Relaxed structures from a DFT study of an adlayer of atomic F on Al-terminated Al3Ta(110)

They can include metastable forms and reference structures, such as a clean host or a free molecule. Learned potentials proposed many of the starting structures, and made any amorphous part.

A slab (Al66F12Ta18), relaxed in rev-vdW-DF2 with the first 48 atoms held:
96
Lattice="10.8783 0 0 -2.7196 12.8247 0 0 0 22.5" pbc="T T F"
Al 1.36 2.138 6
Al 4.079 2.138 6
Al 6.799 2.138 6
Al 9.518 2.138 6
Al -1.36 6.412 6
Al 1.36 6.412 6
Al 4.079 6.412 6
Al 6.799 6.412 6
Al -1.36 10.687 6
Al 1.36 10.687 6
Al 4.079 10.687 6
Al 6.799 10.687 6
Al 0 0 7.36
Ta 2.72 0 7.36
Al 5.439 0 7.36
Ta 8.159 0 7.36
Ta 0 4.275 7.36
Al 2.72 4.275 7.36
Ta 5.439 4.275 7.36
Al 8.159 4.275 7.36
Al 0 8.55 7.36
Ta 2.72 8.55 7.36
Al 5.439 8.55 7.36
Ta 8.159 8.55 7.36
Al 1.36 2.138 8.72
Al 4.079 2.138 8.72
Al 6.799 2.138 8.72
Al 9.518 2.138 8.72
Al -1.36 6.412 8.72
Al 1.36 6.412 8.72
Al 4.079 6.412 8.72
Al 6.799 6.412 8.72
Al -1.36 10.687 8.72
Al 1.36 10.687 8.72
Al 4.079 10.687 8.72
Al 6.799 10.687 8.72
Ta 0 0 10.079
Al 2.72 0 10.079
Ta 5.439 0 10.079
Al 8.159 0 10.079
Al 0 4.275 10.079
Ta 2.72 4.275 10.079
Al 5.439 4.275 10.079
Ta 8.159 4.275 10.079
Ta 0 8.55 10.079
Al 2.72 8.55 10.079
Ta 5.439 8.55 10.079
Al 8.159 8.55 10.079
Al 1.351 6.425 11.433
Al 6.8 6.39 11.437
Al 9.498 6.395 11.427
Al 6.806 2.15 11.458
Al 9.525 2.146 11.455
Al 1.366 2.16 11.455
Al 4.087 2.162 11.454
Al 4.073 6.422 11.453
Al 1.355 10.707 11.458
Al 4.073 10.697 11.463
Al 6.791 10.668 11.503
Al -1.345 10.66 11.594
Ta -0.001 4.288 12.738
Ta 5.441 4.286 12.711
Ta 8.121 8.469 12.713
Ta 2.689 8.565 12.732
Al 0.02 0.047 12.782
Ta 2.735 0.069 12.759
Ta 5.481 12.823 12.751
Al 5.468 0.028 12.882
Al 2.735 4.304 12.856
Al 8.141 4.303 12.871
Al 5.382 8.508 12.9
Al -0.019 8.557 12.989
Al 1.324 6.386 14.124
Al 9.515 6.41 14.13
Al 1.377 2.238 14.233
Al 4.096 2.181 14.223
Al 6.813 2.154 14.225
Al 9.54 2.191 14.229
Al 4.061 6.37 14.245
Al 6.77 6.397 14.238
Al 1.302 10.692 14.202
Al 4.145 10.7 14.219
F 7.848 9.826 14.496
Al 6.817 11.301 14.633
Al -1.045 11.915 14.887
F 2.65 6.113 15.437
F 8.18 6.105 15.435
F 2.722 11.009 15.382
F 0.024 1.848 15.466
F 5.45 1.841 15.458
F 8.172 2.493 15.454
F 2.745 2.583 15.453
F 5.404 6.676 15.496
F 5.477 10.505 15.587
F -0.021 10.643 15.659
F 8.264 11.828 15.803

A slab (Al66F12Ta18), relaxed in rev-vdW-DF2 with the first 48 atoms held:
96
Lattice="10.8783 0 0 -2.7196 12.8247 0 0 0 22.5" pbc="T T F"
Al 1.36 2.138 6
Al 4.079 2.138 6
Al 6.799 2.138 6
Al 9.518 2.138 6
Al -1.36 6.412 6
Al 1.36 6.412 6
Al 4.079 6.412 6
Al 6.799 6.412 6
Al -1.36 10.687 6
Al 1.36 10.687 6
Al 4.079 10.687 6
Al 6.799 10.687 6
Al 0 0 7.36
Ta 2.72 0 7.36
Al 5.439 0 7.36
Ta 8.159 0 7.36
Ta 0 4.275 7.36
Al 2.72 4.275 7.36
Ta 5.439 4.275 7.36
Al 8.159 4.275 7.36
Al 0 8.55 7.36
Ta 2.72 8.55 7.36
Al 5.439 8.55 7.36
Ta 8.159 8.55 7.36
Al 1.36 2.138 8.72
Al 4.079 2.138 8.72
Al 6.799 2.138 8.72
Al 9.518 2.138 8.72
Al -1.36 6.412 8.72
Al 1.36 6.412 8.72
Al 4.079 6.412 8.72
Al 6.799 6.412 8.72
Al -1.36 10.687 8.72
Al 1.36 10.687 8.72
Al 4.079 10.687 8.72
Al 6.799 10.687 8.72
Ta 0 0 10.079
Al 2.72 0 10.079
Ta 5.439 0 10.079
Al 8.159 0 10.079
Al 0 4.275 10.079
Ta 2.72 4.275 10.079
Al 5.439 4.275 10.079
Ta 8.159 4.275 10.079
Ta 0 8.55 10.079
Al 2.72 8.55 10.079
Ta 5.439 8.55 10.079
Al 8.159 8.55 10.079
Al 6.809 6.405 11.44
Al 9.513 6.399 11.439
Al 1.359 10.691 11.438
Al 4.088 10.699 11.43
Al 1.357 2.143 11.456
Al 4.081 2.137 11.463
Al 6.784 2.155 11.464
Al 9.506 2.162 11.457
Al 1.372 6.428 11.46
Al 4.09 6.435 11.468
Al -1.359 10.664 11.494
Al 6.793 10.666 11.575
Ta 0.003 4.293 12.704
Ta 5.432 4.294 12.704
Ta 8.194 8.477 12.713
Al 10.859 0.044 12.796
Ta 8.138 0.061 12.757
Ta 2.746 8.581 12.769
Ta -0.039 12.809 12.758
Al 2.723 4.297 12.879
Al 8.15 4.321 12.867
Al 0.035 8.514 12.869
Al 5.482 8.57 12.917
Al 2.689 12.816 12.96
Al 1.318 10.667 14.13
Al 4.114 10.662 14.108
Al 1.335 2.212 14.214
Al 4.081 2.197 14.227
Al 6.779 2.208 14.224
Al 9.501 2.253 14.221
Al -1.314 6.385 14.228
Al 6.795 6.415 14.229
Al 1.376 6.391 14.262
Al 4.092 6.399 14.252
F 8.482 9.778 14.528
Al -1.377 11.255 14.635
Al 6.452 11.899 14.897
F 2.704 2.479 15.449
F 8.176 6.109 15.446
F -0.023 1.865 15.451
F 5.431 1.852 15.469
F 8.138 2.588 15.45
F 2.735 6.047 15.483
F 0.027 6.709 15.496
F 5.443 6.702 15.49
F -0.006 10.5 15.571
F 5.375 10.668 15.662
F 8.028 11.795 15.798

A slab (Al66F15Ta18), relaxed in rev-vdW-DF2 with the first 48 atoms held:
99
Lattice="10.8783 0 0 -2.7196 12.8247 0 0 0 22.5" pbc="T T F"
Al 1.36 2.138 6
Al 4.079 2.138 6
Al 6.799 2.138 6
Al 9.518 2.138 6
Al -1.36 6.412 6
Al 1.36 6.412 6
Al 4.079 6.412 6
Al 6.799 6.412 6
Al -1.36 10.687 6
Al 1.36 10.687 6
Al 4.079 10.687 6
Al 6.799 10.687 6
Al 0 0 7.36
Ta 2.72 0 7.36
Al 5.439 0 7.36
Ta 8.159 0 7.36
Ta 0 4.275 7.36
Al 2.72 4.275 7.36
Ta 5.439 4.275 7.36
Al 8.159 4.275 7.36
Al 0 8.55 7.36
Ta 2.72 8.55 7.36
Al 5.439 8.55 7.36
Ta 8.159 8.55 7.36
Al 1.36 2.138 8.72
Al 4.079 2.138 8.72
Al 6.799 2.138 8.72
Al 9.518 2.138 8.72
Al -1.36 6.412 8.72
Al 1.36 6.412 8.72
Al 4.079 6.412 8.72
Al 6.799 6.412 8.72
Al -1.36 10.687 8.72
Al 1.36 10.687 8.72
Al 4.079 10.687 8.72
Al 6.799 10.687 8.72
Ta 0 0 10.079
Al 2.72 0 10.079
Ta 5.439 0 10.079
Al 8.159 0 10.079
Al 0 4.275 10.079
Ta 2.72 4.275 10.079
Al 5.439 4.275 10.079
Ta 8.159 4.275 10.079
Ta 0 8.55 10.079
Al 2.72 8.55 10.079
Ta 5.439 8.55 10.079
Al 8.159 8.55 10.079
Al 9.516 2.166 11.446
Al 1.366 6.446 11.447
Al 6.788 6.399 11.436
Al 9.498 6.415 11.447
Al 1.343 10.693 11.435
Al 4.079 10.719 11.43
Al 4.083 2.109 11.521
Al 6.793 2.152 11.461
Al -1.363 10.654 11.486
Al 1.359 2.121 11.573
Al 4.072 6.452 11.607
Al 6.797 10.674 11.571
Ta -0.017 4.334 12.731
Ta 8.173 8.482 12.711
Ta 2.7 8.662 12.691
Ta -0.012 12.729 12.728
Al 0.012 0.06 12.811
Ta 8.154 0.051 12.761
Al 2.705 4.242 12.812
Ta 5.407 4.251 12.756
Al 8.128 4.323 12.868
Al 0.021 8.6 12.887
Al 5.433 8.568 12.928
Al 2.731 12.769 12.877
Al 9.426 2.133 14.179
Al 6.672 2.153 14.202
Al -1.271 6.418 14.216
Al 1.465 6.485 14.151
Al 6.831 6.498 14.217
Al 4.121 10.629 14.254
Al 1.328 10.701 14.254
F 3.137 1.288 14.54
F 8.392 9.778 14.546
Al -1.408 11.211 14.607
Al 0.906 3.256 14.842
Al 4.064 2.773 14.927
Al 4.457 5.47 14.939
Al 6.502 11.863 14.875
F 8.066 2.567 15.376
F 8.242 6.115 15.427
F 2.851 6.213 15.384
F 0.131 6.783 15.426
F 2.731 10.987 15.467
F 5.458 1.814 15.608
F -0.176 2.01 15.601
F -0.064 10.512 15.613
F 5.602 6.651 15.669
F 5.463 10.636 15.687
F 8.06 11.819 15.81
F 2.31 3.096 15.882
F 4.441 4.178 16.191

A slab (Al66F15Ta18), relaxed in rev-vdW-DF2 with the first 48 atoms held:
99
Lattice="10.8783 0 0 -2.7196 12.8247 0 0 0 22.5" pbc="T T F"
Al 1.36 2.138 6
Al 4.079 2.138 6
Al 6.799 2.138 6
Al 9.518 2.138 6
Al -1.36 6.412 6
Al 1.36 6.412 6
Al 4.079 6.412 6
Al 6.799 6.412 6
Al -1.36 10.687 6
Al 1.36 10.687 6
Al 4.079 10.687 6
Al 6.799 10.687 6
Al 0 0 7.36
Ta 2.72 0 7.36
Al 5.439 0 7.36
Ta 8.159 0 7.36
Ta 0 4.275 7.36
Al 2.72 4.275 7.36
Ta 5.439 4.275 7.36
Al 8.159 4.275 7.36
Al 0 8.55 7.36
Ta 2.72 8.55 7.36
Al 5.439 8.55 7.36
Ta 8.159 8.55 7.36
Al 1.36 2.138 8.72
Al 4.079 2.138 8.72
Al 6.799 2.138 8.72
Al 9.518 2.138 8.72
Al -1.36 6.412 8.72
Al 1.36 6.412 8.72
Al 4.079 6.412 8.72
Al 6.799 6.412 8.72
Al -1.36 10.687 8.72
Al 1.36 10.687 8.72
Al 4.079 10.687 8.72
Al 6.799 10.687 8.72
Ta 0 0 10.079
Al 2.72 0 10.079
Ta 5.439 0 10.079
Al 8.159 0 10.079
Al 0 4.275 10.079
Ta 2.72 4.275 10.079
Al 5.439 4.275 10.079
Ta 8.159 4.275 10.079
Ta 0 8.55 10.079
Al 2.72 8.55 10.079
Ta 5.439 8.55 10.079
Al 8.159 8.55 10.079
Al 1.369 2.139 11.442
Al -1.349 6.438 11.45
Al 1.383 6.449 11.432
Al 4.063 10.674 11.405
Al 6.769 10.656 11.442
Al 4.072 2.136 11.492
Al 6.795 2.096 11.53
Al 6.791 6.418 11.451
Al -1.382 10.694 11.451
Al 1.343 10.714 11.454
Al 9.531 2.11 11.577
Al 4.084 6.446 11.617
Ta 2.685 8.645 12.677
Ta 8.142 8.555 12.713
Ta 5.389 12.719 12.713
Ta -0.072 12.778 12.726
Al 2.743 4.23 12.833
Ta 5.491 4.234 12.798
Ta 0.041 4.339 12.751
Al 8.2 4.326 12.771
Al -0.011 8.597 12.855
Al 5.409 8.575 12.899
Al 2.692 12.78 12.931
Al 8.121 12.795 12.932
Al 1.228 2.122 14.13
Al 1.424 6.424 14.111
Al -1.317 6.528 14.21
Al 6.811 6.516 14.206
Al 4.03 10.674 14.25
Al 1.355 10.562 14.256
Al -1.38 10.656 14.261
Al 6.777 10.701 14.252
F 4.33 0.906 14.361
F 7.928 1.25 14.542
Al 6.983 2.753 14.644
Al 4.316 2.722 14.864
Al 9.899 3.437 14.908
Al 4.38 5.481 14.893
F 2.83 6.348 15.318
F 2.597 2.325 15.365
F 8.219 6.148 15.427
F 0.107 6.847 15.383
F -0.021 10.307 15.491
F 5.41 10.379 15.481
F 8.144 10.944 15.506
F 2.663 10.993 15.511
F -0.033 2.086 15.629
F 5.553 6.639 15.634
F 8.352 3.33 15.827
F 5.787 2.233 15.918
F 4.119 4.19 16.118

A slab (Al66F18Ta18), relaxed in rev-vdW-DF2 with the first 48 atoms held:
102
Lattice="10.8783 0 0 -2.7196 12.8247 0 0 0 22.5" pbc="T T F"
Al 1.36 2.138 6
Al 4.079 2.138 6
Al 6.799 2.138 6
Al 9.518 2.138 6
Al -1.36 6.412 6
Al 1.36 6.412 6
Al 4.079 6.412 6
Al 6.799 6.412 6
Al -1.36 10.687 6
Al 1.36 10.687 6
Al 4.079 10.687 6
Al 6.799 10.687 6
Al 0 0 7.36
Ta 2.72 0 7.36
Al 5.439 0 7.36
Ta 8.159 0 7.36
Ta 0 4.275 7.36
Al 2.72 4.275 7.36
Ta 5.439 4.275 7.36
Al 8.159 4.275 7.36
Al 0 8.55 7.36
Ta 2.72 8.55 7.36
Al 5.439 8.55 7.36
Ta 8.159 8.55 7.36
Al 1.36 2.138 8.72
Al 4.079 2.138 8.72
Al 6.799 2.138 8.72
Al 9.518 2.138 8.72
Al -1.36 6.412 8.72
Al 1.36 6.412 8.72
Al 4.079 6.412 8.72
Al 6.799 6.412 8.72
Al -1.36 10.687 8.72
Al 1.36 10.687 8.72
Al 4.079 10.687 8.72
Al 6.799 10.687 8.72
Ta 0 0 10.079
Al 2.72 0 10.079
Ta 5.439 0 10.079
Al 8.159 0 10.079
Al 0 4.275 10.079
Ta 2.72 4.275 10.079
Al 5.439 4.275 10.079
Ta 8.159 4.275 10.079
Ta 0 8.55 10.079
Al 2.72 8.55 10.079
Ta 5.439 8.55 10.079
Al 8.159 8.55 10.079
Al 1.364 2.121 11.41
Al 6.804 2.118 11.414
Al 1.331 6.399 11.439
Al -1.361 10.71 11.408
Al 1.36 10.665 11.448
Al 4.103 2.09 11.537
Al 4.076 6.386 11.537
Al 6.784 6.441 11.546
Al 6.772 10.748 11.456
Al 9.507 2.105 11.552
Al 9.487 6.451 11.614
Al 4.069 10.686 11.554
Ta 8.166 0 12.728
Ta 8.097 8.727 12.721
Ta -0.046 4.244 12.773
Ta 5.444 4.215 12.765
Al 2.663 4.275 12.781
Ta 2.692 8.467 12.787
Al 5.403 8.569 12.83
Al -2.663 12.79 12.811
Ta 0.016 12.786 12.793
Al 8.109 4.258 12.855
Al -0.036 8.539 12.867
Al 2.768 12.736 12.85
Al 6.728 2.141 14.124
Al 1.292 2.207 14.09
Al 1.256 6.401 14.176
Al 1.442 10.594 14.194
Al -1.382 10.707 14.199
Al 7.095 6.55 14.253
Al 4.054 2.075 14.386
Al 6.702 10.525 14.443
F 4.624 5.08 14.707
F 5.854 12.136 14.688
Al 9.75 2.746 14.791
F 8.192 7.879 14.768
F 3.362 0.487 14.945
Al 3.939 6.755 14.852
Al -1.06 5.323 15.027
Al 3.713 9.437 15.07
F 8.186 2.03 15.305
F 2.611 2.748 15.296
F 5.768 7.019 15.359
F 0.002 10.413 15.394
F 0.112 1.631 15.474
F 5.488 1.935 15.526
F 8.109 5.641 15.528
F 2.438 5.961 15.545
F 8.131 10.915 15.52
F -0.075 6.65 15.646
F 5.369 9.961 15.621
F 2.655 10.759 15.686
F 9.809 3.931 16.218
F 3.71 8.068 16.238

A slab (Al66F18Ta18), relaxed in rev-vdW-DF2 with the first 48 atoms held:
102
Lattice="10.8783 0 0 -2.7196 12.8247 0 0 0 22.5" pbc="T T F"
Al 1.36 2.138 6
Al 4.079 2.138 6
Al 6.799 2.138 6
Al 9.518 2.138 6
Al -1.36 6.412 6
Al 1.36 6.412 6
Al 4.079 6.412 6
Al 6.799 6.412 6
Al -1.36 10.687 6
Al 1.36 10.687 6
Al 4.079 10.687 6
Al 6.799 10.687 6
Al 0 0 7.36
Ta 2.72 0 7.36
Al 5.439 0 7.36
Ta 8.159 0 7.36
Ta 0 4.275 7.36
Al 2.72 4.275 7.36
Ta 5.439 4.275 7.36
Al 8.159 4.275 7.36
Al 0 8.55 7.36
Ta 2.72 8.55 7.36
Al 5.439 8.55 7.36
Ta 8.159 8.55 7.36
Al 1.36 2.138 8.72
Al 4.079 2.138 8.72
Al 6.799 2.138 8.72
Al 9.518 2.138 8.72
Al -1.36 6.412 8.72
Al 1.36 6.412 8.72
Al 4.079 6.412 8.72
Al 6.799 6.412 8.72
Al -1.36 10.687 8.72
Al 1.36 10.687 8.72
Al 4.079 10.687 8.72
Al 6.799 10.687 8.72
Ta 0 0 10.079
Al 2.72 0 10.079
Ta 5.439 0 10.079
Al 8.159 0 10.079
Al 0 4.275 10.079
Ta 2.72 4.275 10.079
Al 5.439 4.275 10.079
Ta 8.159 4.275 10.079
Ta 0 8.55 10.079
Al 2.72 8.55 10.079
Ta 5.439 8.55 10.079
Al 8.159 8.55 10.079
Al 1.365 2.099 11.424
Al 6.804 2.119 11.434
Al 4.083 6.42 11.431
Al -1.363 10.684 11.414
Al 1.372 10.662 11.441
Al 6.772 10.72 11.419
Al 9.537 2.095 11.493
Al 1.327 6.391 11.454
Al 6.793 6.445 11.506
Al 4.085 2.129 11.611
Al 9.502 6.417 11.582
Al 4.089 10.691 11.609
Ta 5.527 4.282 12.684
Ta 8.101 8.629 12.692
Ta 8.2 0.07 12.777
Ta -0.033 4.198 12.79
Al 8.171 4.176 12.81
Ta 2.678 8.472 12.757
Al 5.403 8.45 12.818
Al -2.659 12.708 12.814
Ta 0.008 12.732 12.803
Al 2.657 4.369 12.862
Al -0.061 8.488 12.869
Al 2.79 12.757 12.861
Al 1.294 2.206 14.094
Al 6.751 10.575 14.112
Al 6.571 2.311 14.197
F 3.896 5.021 14.182
Al 1.141 6.418 14.241
Al -1.415 10.565 14.201
Al 1.367 10.57 14.178
Al 6.902 6.055 14.414
Al 3.992 1.674 14.463
F 7.897 7.516 14.608
F 8.978 0.711 14.726
Al 3.782 6.977 14.83
Al 9.627 2.424 14.927
Al 3.797 9.71 14.863
F 3.164 0.236 15.128
Al 9.79 5.11 15.101
F 2.723 2.707 15.216
F 5.323 10.602 15.313
F -0.036 10.344 15.407
F 8.063 10.956 15.398
F 0.292 1.632 15.541
F 7.851 2.626 15.459
F 5.465 6.491 15.455
F 5.373 1.808 15.597
F 2.608 10.877 15.579
F 8.095 5.42 15.7
F 2.383 6.244 15.702
F -0.187 6.534 15.677
F 3.955 8.408 16.102
F 9.921 3.736 16.271

A slab (Al66F21Ta18), relaxed in rev-vdW-DF2 with the first 48 atoms held:
105
Lattice="10.8783 0 0 -2.7196 12.8247 0 0 0 22.5" pbc="T T F"
Al 1.36 2.138 6
Al 4.079 2.138 6
Al 6.799 2.138 6
Al 9.518 2.138 6
Al -1.36 6.412 6
Al 1.36 6.412 6
Al 4.079 6.412 6
Al 6.799 6.412 6
Al -1.36 10.687 6
Al 1.36 10.687 6
Al 4.079 10.687 6
Al 6.799 10.687 6
Al 0 0 7.36
Ta 2.72 0 7.36
Al 5.439 0 7.36
Ta 8.159 0 7.36
Ta 0 4.275 7.36
Al 2.72 4.275 7.36
Ta 5.439 4.275 7.36
Al 8.159 4.275 7.36
Al 0 8.55 7.36
Ta 2.72 8.55 7.36
Al 5.439 8.55 7.36
Ta 8.159 8.55 7.36
Al 1.36 2.138 8.72
Al 4.079 2.138 8.72
Al 6.799 2.138 8.72
Al 9.518 2.138 8.72
Al -1.36 6.412 8.72
Al 1.36 6.412 8.72
Al 4.079 6.412 8.72
Al 6.799 6.412 8.72
Al -1.36 10.687 8.72
Al 1.36 10.687 8.72
Al 4.079 10.687 8.72
Al 6.799 10.687 8.72
Ta 0 0 10.079
Al 2.72 0 10.079
Ta 5.439 0 10.079
Al 8.159 0 10.079
Al 0 4.275 10.079
Ta 2.72 4.275 10.079
Al 5.439 4.275 10.079
Ta 8.159 4.275 10.079
Ta 0 8.55 10.079
Al 2.72 8.55 10.079
Ta 5.439 8.55 10.079
Al 8.159 8.55 10.079
Al 6.809 2.157 11.443
Al -1.386 10.697 11.447
Al 1.349 2.121 11.463
Al 4.083 2.11 11.527
Al 9.521 2.15 11.465
Al -1.349 6.411 11.457
Al 1.352 6.43 11.455
Al 4.065 6.421 11.497
Al 6.812 6.412 11.457
Al 1.346 10.677 11.482
Al 4.038 10.671 11.484
Al 6.738 10.672 11.455
Ta 5.488 4.287 12.66
Ta 5.477 12.798 12.745
Ta -0.075 4.277 12.751
Al 2.549 4.279 12.819
Al 8.147 4.279 12.791
Ta 2.713 8.511 12.797
Al 0.004 8.634 12.833
Ta 8.186 8.59 12.759
Al -2.654 12.768 12.811
Ta 0.012 12.81 12.803
Al 2.672 12.753 12.821
Al 5.356 8.477 12.869
F 3.778 4.256 14.091
F 6.538 0.865 14.198
Al 1.207 2.202 14.238
Al 1.19 6.352 14.234
Al 4.239 10.672 14.225
Al 6.891 10.8 14.194
F 8.911 7.336 14.344
F 6.481 7.732 14.29
Al -1.287 10.7 14.276
F 8.992 1.175 14.367
Al 6.379 2.685 14.523
Al 6.342 5.885 14.573
F 1.789 9.657 14.567
Al 9.528 2.851 14.917
Al 9.507 5.689 14.923
Al 3.609 1.213 15.036
Al 1.269 11.332 14.986
Al 3.58 7.423 15.23
F 5.608 10.254 15.41
F 8.179 11.101 15.46
F 3.11 11.377 15.457
F 5.027 2.196 15.636
F 2.412 6.094 15.608
F 0.007 1.942 15.682
F 2.443 2.4 15.665
F 7.762 2.776 15.659
F 7.744 5.751 15.684
F 5.001 6.335 15.69
F -0.032 6.634 15.666
F -0.178 10.534 15.771
F 9.71 4.272 16.095
F 1.144 12.731 16.253
F 3.581 8.496 16.515

A slab (Al66F21Ta18), relaxed in rev-vdW-DF2 with the first 48 atoms held:
105
Lattice="10.8783 0 0 -2.7196 12.8247 0 0 0 22.5" pbc="T T F"
Al 1.36 2.138 6
Al 4.079 2.138 6
Al 6.799 2.138 6
Al 9.518 2.138 6
Al -1.36 6.412 6
Al 1.36 6.412 6
Al 4.079 6.412 6
Al 6.799 6.412 6
Al -1.36 10.687 6
Al 1.36 10.687 6
Al 4.079 10.687 6
Al 6.799 10.687 6
Al 0 0 7.36
Ta 2.72 0 7.36
Al 5.439 0 7.36
Ta 8.159 0 7.36
Ta 0 4.275 7.36
Al 2.72 4.275 7.36
Ta 5.439 4.275 7.36
Al 8.159 4.275 7.36
Al 0 8.55 7.36
Ta 2.72 8.55 7.36
Al 5.439 8.55 7.36
Ta 8.159 8.55 7.36
Al 1.36 2.138 8.72
Al 4.079 2.138 8.72
Al 6.799 2.138 8.72
Al 9.518 2.138 8.72
Al -1.36 6.412 8.72
Al 1.36 6.412 8.72
Al 4.079 6.412 8.72
Al 6.799 6.412 8.72
Al -1.36 10.687 8.72
Al 1.36 10.687 8.72
Al 4.079 10.687 8.72
Al 6.799 10.687 8.72
Ta 0 0 10.079
Al 2.72 0 10.079
Ta 5.439 0 10.079
Al 8.159 0 10.079
Al 0 4.275 10.079
Ta 2.72 4.275 10.079
Al 5.439 4.275 10.079
Ta 8.159 4.275 10.079
Ta 0 8.55 10.079
Al 2.72 8.55 10.079
Ta 5.439 8.55 10.079
Al 8.159 8.55 10.079
Al 6.798 2.138 11.448
Al 1.337 6.395 11.424
Al 1.368 10.668 11.446
Al 1.365 2.112 11.475
Al 4.098 2.096 11.454
Al 9.507 2.164 11.516
Al 4.062 6.358 11.497
Al -1.372 10.684 11.483
Al 6.795 10.721 11.478
Al 6.805 6.414 11.575
Al 9.495 6.446 11.561
Al 4.085 10.685 11.629
Ta 8.176 0.081 12.707
Ta 5.45 4.216 12.717
Ta 0 4.293 12.706
Ta 8.176 8.621 12.684
Ta -0.036 12.767 12.734
Al 2.708 4.197 12.812
Al 0.044 8.462 12.801
Ta 2.694 8.462 12.78
Al 5.335 8.464 12.829
Al 10.846 0.002 12.854
Al 8.158 4.26 12.92
Al 2.734 12.741 12.932
F 6.598 8.929 14.086
Al 3.861 1.998 14.212
Al 6.69 2.161 14.204
Al 1.289 6.339 14.171
Al 1.272 10.708 14.202
F 0.521 2.865 14.309
F -1.787 9.341 14.435
F 4.601 5.179 14.643
Al -1.365 11.192 14.832
Al 6.104 11.415 14.828
Al 3.872 6.916 14.932
Al 1.291 1.331 14.955
Al 3.557 9.573 15.043
Al 9.044 1.165 15.08
Al -1.11 5.303 15.051
Al 6.54 5.439 15.082
F 8.187 6.225 15.254
F 5.281 1.78 15.358
F -0.055 6.744 15.417
F 5.667 6.999 15.488
F 7.773 11.044 15.471
F 2.456 6.017 15.611
F 0.066 10.395 15.608
F 2.527 10.894 15.64
F 2.675 2.263 15.652
F 7.864 2.352 15.658
F 5.09 10.238 15.716
F -0.296 1.421 15.939
F -1.175 12.625 15.996
F 3.602 8.235 16.25
F 5.927 12.629 16.222
F 9.831 4.338 16.409
F 6.444 4.544 16.483

A slab (Al66F21Ta18), relaxed in rev-vdW-DF2 with the first 48 atoms held:
105
Lattice="10.8783 0 0 -2.7196 12.8247 0 0 0 22.5" pbc="T T F"
Al 1.36 2.138 6
Al 4.079 2.138 6
Al 6.799 2.138 6
Al 9.518 2.138 6
Al -1.36 6.412 6
Al 1.36 6.412 6
Al 4.079 6.412 6
Al 6.799 6.412 6
Al -1.36 10.687 6
Al 1.36 10.687 6
Al 4.079 10.687 6
Al 6.799 10.687 6
Al 0 0 7.36
Ta 2.72 0 7.36
Al 5.439 0 7.36
Ta 8.159 0 7.36
Ta 0 4.275 7.36
Al 2.72 4.275 7.36
Ta 5.439 4.275 7.36
Al 8.159 4.275 7.36
Al 0 8.55 7.36
Ta 2.72 8.55 7.36
Al 5.439 8.55 7.36
Ta 8.159 8.55 7.36
Al 1.36 2.138 8.72
Al 4.079 2.138 8.72
Al 6.799 2.138 8.72
Al 9.518 2.138 8.72
Al -1.36 6.412 8.72
Al 1.36 6.412 8.72
Al 4.079 6.412 8.72
Al 6.799 6.412 8.72
Al -1.36 10.687 8.72
Al 1.36 10.687 8.72
Al 4.079 10.687 8.72
Al 6.799 10.687 8.72
Ta 0 0 10.079
Al 2.72 0 10.079
Ta 5.439 0 10.079
Al 8.159 0 10.079
Al 0 4.275 10.079
Ta 2.72 4.275 10.079
Al 5.439 4.275 10.079
Ta 8.159 4.275 10.079
Ta 0 8.55 10.079
Al 2.72 8.55 10.079
Ta 5.439 8.55 10.079
Al 8.159 8.55 10.079
Al 1.34 2.121 11.437
Al 1.34 6.416 11.424
Al -1.362 10.697 11.418
Al 4.082 2.089 11.502
Al 6.815 2.118 11.455
Al 4.065 6.387 11.527
Al 6.79 6.44 11.518
Al 9.504 6.453 11.514
Al 1.355 10.637 11.497
Al 6.775 10.712 11.484
Al 9.497 2.109 11.551
Al 4.08 10.662 11.612
Ta 5.482 4.233 12.669
Ta 8.164 8.673 12.699
Ta 5.48 12.807 12.743
Ta -0.115 4.27 12.769
Al 2.509 4.301 12.809
Al 8.112 4.329 12.788
Ta 2.71 8.429 12.788
Al -0.042 8.515 12.832
Al -2.666 12.727 12.76
Al 2.651 12.71 12.793
Ta 0.008 12.799 12.805
Al 5.449 8.398 13.007
F 3.709 4.022 14.076
F 6.597 0.641 14.215
Al 1.158 2.086 14.164
Al 1.023 6.339 14.201
Al -1.337 10.645 14.234
Al 6.461 2.527 14.394
Al 6.77 10.497 14.395
F 8.395 7.301 14.469
F 1.835 9.599 14.702
F 6.005 12.198 14.661
Al 6.17 5.668 14.756
F 5.828 7.456 14.798
Al 9.681 3.095 14.913
Al 3.602 1.252 15.006
Al 9.276 5.809 14.95
Al 3.767 9.732 15.012
Al 1.202 11.382 14.969
Al 3.576 6.989 15.056
F 8.013 2.432 15.377
F -0.206 1.75 15.53
F 8.139 10.968 15.489
F 5.102 2.126 15.58
F -0.256 6.78 15.598
F 5.444 10.053 15.627
F 3.056 11.259 15.649
F 2.333 2.315 15.674
F 2.157 6.078 15.675
F -0.2 10.52 15.745
F 7.564 5.576 15.867
F 4.665 5.754 15.862
F 9.653 4.367 16.178
F 1.106 12.763 16.242
F 3.603 8.382 16.262
